Relaxed surfaces of Mn5Co2N (Cmmm)

Miller indices refer to the conventional cell with roughly a = 4.0 Å, b = 23.6 Å, c = 4.0 Å. A slab's termination, or an adsorbate's site, needn't be the most stable one. Unless it was free, the lattice is the bulk crystal's, which may come from another functional.

A (010) slab (8 Co, 20 Mn and 4 N atoms), relaxed in RPBE:
32
Lattice="4.068 0 0 0 4.1016 0 0 0 35.1093" pbc="T T F"
N 2.034 2.051 7.075
Mn 2.034 0 7.333
Mn 0 2.051 7.329
Mn 0 0 8.969
Mn 2.034 2.051 9.006
Co 2.034 0 10.414
Co 0 2.051 10.414
Mn 0 0 11.877
Mn 2.034 2.051 11.864
Co 2.034 0 13.344
Co 0 2.051 13.344
Mn 2.034 2.051 14.698
Mn 0 0 14.813
Mn 2.034 0 16.483
Mn 0 2.051 16.461
N 2.034 2.051 16.609
N 2.034 0 18.501
Mn 0 0 18.649
Mn 2.034 2.051 18.627
Mn 0 2.051 20.297
Mn 2.034 0 20.412
Co 0 0 21.766
Co 2.034 2.051 21.766
Mn 2.034 0 23.245
Mn 0 2.051 23.233
Co 0 0 24.695
Co 2.034 2.051 24.696
Mn 2.034 0 26.104
Mn 0 2.051 26.14
Mn 0 0 27.781
Mn 2.034 2.051 27.777
N 2.034 0 28.035

A (010) slab with H added as an adsorbate (16 Co, 1 H, 40 Mn and 8 N atoms, net moment 0.8 μB), relaxed in RPBE with the first 50 atoms held:
65
Lattice="4.068 4.1016 0 -4.068 4.1016 0 0 0 35.1093" pbc="T T F"
N -2.034 2.051 5.825
N 2.034 2.051 5.825
Mn 0 2.051 6.079
Mn -2.034 4.102 6.083
Mn 2.034 4.102 6.083
Mn 0 6.152 6.079
Mn 0 0 7.719
Mn 0 4.102 7.719
Mn -2.034 2.051 7.756
Mn 2.034 2.051 7.756
Co 0 2.051 9.164
Co -2.034 4.102 9.164
Co 2.034 4.102 9.164
Co 0 6.152 9.164
Mn 0 0 10.627
Mn -2.034 2.051 10.614
Mn 2.034 2.051 10.614
Mn 0 4.102 10.627
Co 0 2.051 12.094
Co -2.034 4.102 12.094
Co 2.034 4.102 12.094
Co 0 6.152 12.094
Mn -2.034 2.051 13.448
Mn 2.034 2.051 13.448
Mn 0 0 13.563
Mn 0 4.102 13.563
Mn 0 2.051 15.211
Mn -2.034 4.102 15.233
Mn 2.034 4.102 15.233
Mn 0 6.152 15.211
N -2.034 2.051 15.359
N 2.034 2.051 15.359
N -2.034 4.102 17.251
N 2.034 4.102 17.251
Mn 0 0 17.399
Mn -2.034 2.051 17.377
Mn 2.034 2.051 17.377
Mn 0 4.102 17.399
Mn 0 2.051 19.047
Mn 0 6.152 19.047
Mn -2.034 4.102 19.162
Mn 2.034 4.102 19.162
Co 0 0 20.516
Co -2.034 2.051 20.516
Co 2.034 2.051 20.516
Co 0 4.102 20.516
Mn 0 2.051 21.983
Mn -2.034 4.102 21.995
Mn 2.034 4.102 21.995
Mn 0 6.152 21.983
Co 0 4.105 23.453
Co -2.03 6.152 23.453
Co 2.03 6.152 23.453
Co 0 8.2 23.453
Mn -2.034 4.102 24.846
Mn 2.034 4.102 24.846
Mn 0 2.051 24.864
Mn 0 6.152 24.915
Mn 0 0.012 26.539
Mn -2.02 2.051 26.536
Mn 2.02 2.051 26.536
Mn 0 4.089 26.539
N -2.034 4.102 26.765
N 2.034 4.102 26.765
H 0 2.051 26.923

A (010) slab with N added as an adsorbate (16 Co, 40 Mn and 9 N atoms, net moment 1.1 μB), relaxed in RPBE with the first 50 atoms held:
65
Lattice="4.068 4.1016 0 -4.068 4.1016 0 0 0 35.1093" pbc="T T F"
N -2.034 2.051 5.825
N 2.034 2.051 5.825
Mn 0 2.051 6.079
Mn -2.034 4.102 6.083
Mn 2.034 4.102 6.083
Mn 0 6.152 6.079
Mn 0 0 7.719
Mn 0 4.102 7.719
Mn -2.034 2.051 7.756
Mn 2.034 2.051 7.756
Co 0 2.051 9.164
Co -2.034 4.102 9.164
Co 2.034 4.102 9.164
Co 0 6.152 9.164
Mn 0 0 10.627
Mn -2.034 2.051 10.614
Mn 2.034 2.051 10.614
Mn 0 4.102 10.627
Co 0 2.051 12.094
Co -2.034 4.102 12.094
Co 2.034 4.102 12.094
Co 0 6.152 12.094
Mn -2.034 2.051 13.448
Mn 2.034 2.051 13.448
Mn 0 0 13.563
Mn 0 4.102 13.563
Mn 0 2.051 15.211
Mn -2.034 4.102 15.233
Mn 2.034 4.102 15.233
Mn 0 6.152 15.211
N -2.034 2.051 15.359
N 2.034 2.051 15.359
N -2.034 4.102 17.251
N 2.034 4.102 17.251
Mn 0 0 17.399
Mn -2.034 2.051 17.377
Mn 2.034 2.051 17.377
Mn 0 4.102 17.399
Mn 0 2.051 19.047
Mn 0 6.152 19.047
Mn -2.034 4.102 19.162
Mn 2.034 4.102 19.162
Co 0 0 20.516
Co -2.034 2.051 20.516
Co 2.034 2.051 20.516
Co 0 4.102 20.516
Mn 0 2.051 21.983
Mn -2.034 4.102 21.995
Mn 2.034 4.102 21.995
Mn 0 6.152 21.983
Co 0 4.105 23.443
Co -2.031 6.152 23.443
Co 2.031 6.152 23.443
Co 0 8.2 23.443
Mn 0 2.051 24.85
Mn -2.034 4.102 24.865
Mn 2.034 4.102 24.865
Mn 0 6.152 24.89
Mn 0 0.042 26.607
Mn -2.005 2.051 26.608
Mn 2.005 2.051 26.608
Mn 0 4.059 26.607
N 0 2.051 26.75
N -2.034 4.102 26.787
N 2.034 4.102 26.787

A (010) slab (16 Co, 40 Mn and 8 N atoms), relaxed in RPBE with the first 50 atoms held:
64
Lattice="4.068 4.1016 0 -4.068 4.1016 0 0 0 35.1093" pbc="T T F"
N -2.034 2.051 5.825
N 2.034 2.051 5.825
Mn 0 2.051 6.079
Mn -2.034 4.102 6.083
Mn 2.034 4.102 6.083
Mn 0 6.152 6.079
Mn 0 0 7.719
Mn 0 4.102 7.719
Mn -2.034 2.051 7.756
Mn 2.034 2.051 7.756
Co 0 2.051 9.164
Co -2.034 4.102 9.164
Co 2.034 4.102 9.164
Co 0 6.152 9.164
Mn 0 0 10.627
Mn -2.034 2.051 10.614
Mn 2.034 2.051 10.614
Mn 0 4.102 10.627
Co 0 2.051 12.094
Co -2.034 4.102 12.094
Co 2.034 4.102 12.094
Co 0 6.152 12.094
Mn -2.034 2.051 13.448
Mn 2.034 2.051 13.448
Mn 0 0 13.563
Mn 0 4.102 13.563
Mn 0 2.051 15.211
Mn -2.034 4.102 15.233
Mn 2.034 4.102 15.233
Mn 0 6.152 15.211
N -2.034 2.051 15.359
N 2.034 2.051 15.359
N -2.034 4.102 17.251
N 2.034 4.102 17.251
Mn 0 0 17.399
Mn -2.034 2.051 17.377
Mn 2.034 2.051 17.377
Mn 0 4.102 17.399
Mn 0 2.051 19.047
Mn 0 6.152 19.047
Mn -2.034 4.102 19.162
Mn 2.034 4.102 19.162
Co 0 0 20.516
Co -2.034 2.051 20.516
Co 2.034 2.051 20.516
Co 0 4.102 20.516
Mn 0 2.051 21.983
Mn -2.034 4.102 21.995
Mn 2.034 4.102 21.995
Mn 0 6.152 21.983
Co 0 0 23.443
Co -2.034 2.051 23.442
Co 2.034 2.051 23.442
Co 0 4.101 23.443
Mn 0 2.051 24.889
Mn -2.034 4.102 24.853
Mn 2.034 4.102 24.853
Mn 0 6.152 24.889
Mn 0 0 26.53
Mn -2.035 2.051 26.527
Mn 2.035 2.051 26.527
Mn 0 4.102 26.53
N -2.034 4.102 26.785
N 2.034 4.102 26.785
